Relaxed structures from a DFT study of atomic Si adsorbed on Ru(0001) precovered with 11.8 O per nm²

They can include metastable forms and reference structures, such as a clean host or a free molecule. Learned potentials proposed many of the starting structures, and made any amorphous part.

A slab (O12Ru64Si), relaxed in rev-vdW-DF2 with the first 32 atoms held:
77
Lattice="10.8425 0 0 -5.4212 9.3898 0 0 0 22.5" pbc="T T F"
Ru 0 1.565 6
Ru 2.711 1.565 6
Ru 5.421 1.565 6
Ru 8.132 1.565 6
Ru -1.355 3.912 6
Ru 1.355 3.912 6
Ru 4.066 3.912 6
Ru 6.777 3.912 6
Ru -2.711 6.26 6
Ru 0 6.26 6
Ru 2.711 6.26 6
Ru 5.421 6.26 6
Ru -4.066 8.607 6
Ru -1.355 8.607 6
Ru 1.355 8.607 6
Ru 4.066 8.607 6
Ru 1.355 0.783 8.138
Ru 4.066 0.783 8.138
Ru 6.777 0.783 8.138
Ru 9.487 0.783 8.138
Ru 0 3.13 8.138
Ru 2.711 3.13 8.138
Ru 5.421 3.13 8.138
Ru 8.132 3.13 8.138
Ru -1.355 5.477 8.138
Ru 1.355 5.477 8.138
Ru 4.066 5.477 8.138
Ru 6.777 5.477 8.138
Ru -2.711 7.825 8.138
Ru 0 7.825 8.138
Ru 2.711 7.825 8.138
Ru 5.421 7.825 8.138
Ru 0.005 1.569 10.249
Ru 1.354 3.907 10.249
Ru 4.069 3.901 10.218
Ru -4.054 8.611 10.218
Ru 1.335 8.62 10.243
Ru 2.698 1.573 10.314
Ru 5.427 1.575 10.268
Ru 8.113 1.563 10.262
Ru -1.354 3.912 10.299
Ru 6.759 3.905 10.264
Ru -2.712 6.279 10.264
Ru -0.008 6.278 10.261
Ru 2.712 6.265 10.279
Ru 5.412 6.266 10.275
Ru -1.361 8.598 10.268
Ru 4.062 8.604 10.279
Ru 1.355 0.775 12.414
Ru 4.032 0.803 12.42
Ru 9.482 0.771 12.413
Ru 2.717 3.135 12.413
Ru 1.363 5.488 12.413
Ru 4.061 5.546 12.426
Ru 6.763 5.486 12.407
Ru 2.775 7.788 12.428
Ru 5.36 7.795 12.426
Ru 6.796 0.773 12.49
Ru 0.037 3.109 12.469
Ru 5.394 3.149 12.473
Ru 8.12 3.122 12.494
Ru -1.354 5.493 12.494
Ru -2.741 7.84 12.473
Ru 0.018 7.814 12.489
O 0.026 1.507 13.668
O 8.171 1.517 13.701
O 5.352 1.566 13.673
O -1.337 3.903 13.666
O 1.419 3.92 13.668
O 4.027 3.964 13.666
O 6.732 3.969 13.68
O -2.781 6.27 13.68
O 0.062 6.251 13.701
O -4.13 8.617 13.666
O 1.434 8.563 13.677
O -1.39 8.667 13.673
Si 4.08 7.035 14.36

A slab (O12Ru64Si), relaxed in rev-vdW-DF2 with the first 32 atoms held:
77
Lattice="10.8425 0 0 -5.4212 9.3898 0 0 0 22.5" pbc="T T F"
Ru 0 1.565 6
Ru 2.711 1.565 6
Ru 5.421 1.565 6
Ru 8.132 1.565 6
Ru -1.355 3.912 6
Ru 1.355 3.912 6
Ru 4.066 3.912 6
Ru 6.777 3.912 6
Ru -2.711 6.26 6
Ru 0 6.26 6
Ru 2.711 6.26 6
Ru 5.421 6.26 6
Ru -4.066 8.607 6
Ru -1.355 8.607 6
Ru 1.355 8.607 6
Ru 4.066 8.607 6
Ru 1.355 0.783 8.138
Ru 4.066 0.783 8.138
Ru 6.777 0.783 8.138
Ru 9.487 0.783 8.138
Ru 0 3.13 8.138
Ru 2.711 3.13 8.138
Ru 5.421 3.13 8.138
Ru 8.132 3.13 8.138
Ru -1.355 5.477 8.138
Ru 1.355 5.477 8.138
Ru 4.066 5.477 8.138
Ru 6.777 5.477 8.138
Ru -2.711 7.825 8.138
Ru 0 7.825 8.138
Ru 2.711 7.825 8.138
Ru 5.421 7.825 8.138
Ru 5.413 6.282 10.248
Ru -4.09 8.603 10.249
Ru 4.081 8.599 10.246
Ru -0.007 1.568 10.307
Ru 2.707 1.583 10.252
Ru 5.414 1.569 10.336
Ru 8.121 1.586 10.254
Ru -1.371 3.913 10.253
Ru 1.364 3.908 10.252
Ru 4.048 3.907 10.252
Ru 6.788 3.902 10.251
Ru -2.72 6.265 10.309
Ru -0.007 6.273 10.253
Ru 2.704 6.263 10.307
Ru -1.34 8.603 10.251
Ru 1.33 8.607 10.254
Ru 1.332 0.801 12.421
Ru 9.507 0.795 12.419
Ru 0.001 3.109 12.423
Ru -1.378 5.491 12.425
Ru 1.373 5.488 12.424
Ru 4.039 5.488 12.421
Ru 6.797 5.486 12.419
Ru -2.708 7.803 12.418
Ru 2.709 7.801 12.419
Ru 5.415 7.829 12.448
Ru 4.071 0.786 12.513
Ru 6.767 0.788 12.512
Ru 2.699 3.137 12.47
Ru 5.421 3.124 12.513
Ru 8.136 3.138 12.467
Ru -0.005 7.817 12.467
O 5.421 6.254 13.642
O -4.061 8.61 13.642
O 2.638 1.573 13.698
O 8.205 1.574 13.694
O -1.338 3.922 13.655
O 1.337 3.923 13.663
O 4.023 3.971 13.699
O 6.819 3.972 13.703
O 0 6.24 13.656
O -1.386 8.541 13.702
O 1.384 8.54 13.694
O 4.059 8.611 13.652
Si 5.42 1.566 14.432

A slab (O12Ru64Si), relaxed in rev-vdW-DF2 with the first 32 atoms held:
77
Lattice="10.8425 0 0 -5.4212 9.3898 0 0 0 22.5" pbc="T T F"
Ru 0 1.565 6
Ru 2.711 1.565 6
Ru 5.421 1.565 6
Ru 8.132 1.565 6
Ru -1.355 3.912 6
Ru 1.355 3.912 6
Ru 4.066 3.912 6
Ru 6.777 3.912 6
Ru -2.711 6.26 6
Ru 0 6.26 6
Ru 2.711 6.26 6
Ru 5.421 6.26 6
Ru -4.066 8.607 6
Ru -1.355 8.607 6
Ru 1.355 8.607 6
Ru 4.066 8.607 6
Ru 1.355 0.783 8.138
Ru 4.066 0.783 8.138
Ru 6.777 0.783 8.138
Ru 9.487 0.783 8.138
Ru 0 3.13 8.138
Ru 2.711 3.13 8.138
Ru 5.421 3.13 8.138
Ru 8.132 3.13 8.138
Ru -1.355 5.477 8.138
Ru 1.355 5.477 8.138
Ru 4.066 5.477 8.138
Ru 6.777 5.477 8.138
Ru -2.711 7.825 8.138
Ru 0 7.825 8.138
Ru 2.711 7.825 8.138
Ru 5.421 7.825 8.138
Ru 2.701 1.57 10.234
Ru 8.13 1.579 10.248
Ru -1.362 3.933 10.249
Ru 4.057 3.918 10.234
Ru -2.694 6.25 10.243
Ru -0.022 6.255 10.249
Ru 1.342 8.601 10.248
Ru 0.004 1.555 10.273
Ru 5.42 1.565 10.292
Ru 1.351 3.915 10.308
Ru 6.783 3.906 10.287
Ru 2.721 6.261 10.273
Ru 5.403 6.261 10.273
Ru -4.077 8.622 10.273
Ru -1.347 8.604 10.287
Ru 4.064 8.608 10.276
Ru 4.091 0.759 12.432
Ru 6.74 0.803 12.444
Ru 0.025 3.142 12.416
Ru 2.711 3.13 12.414
Ru 5.454 3.12 12.432
Ru 8.091 3.127 12.416
Ru 1.357 5.449 12.416
Ru 6.787 5.451 12.41
Ru -2.683 7.828 12.41
Ru -0.018 7.861 12.416
Ru 1.384 0.805 12.47
Ru 9.496 0.775 12.518
Ru 4.061 5.441 12.47
Ru -1.363 5.481 12.451
Ru 2.721 7.821 12.518
Ru 5.417 7.827 12.501
O -1.365 3.9 13.636
O 0.006 6.274 13.636
O 0.053 1.639 13.689
O 2.752 1.584 13.68
O 8.08 1.615 13.696
O 4.07 3.867 13.68
O 2.673 6.177 13.689
O 5.457 6.187 13.663
O -2.715 6.262 13.659
O -3.985 8.613 13.664
O 1.286 8.627 13.696
O 4.072 8.604 13.744
Si 5.403 1.575 14.359
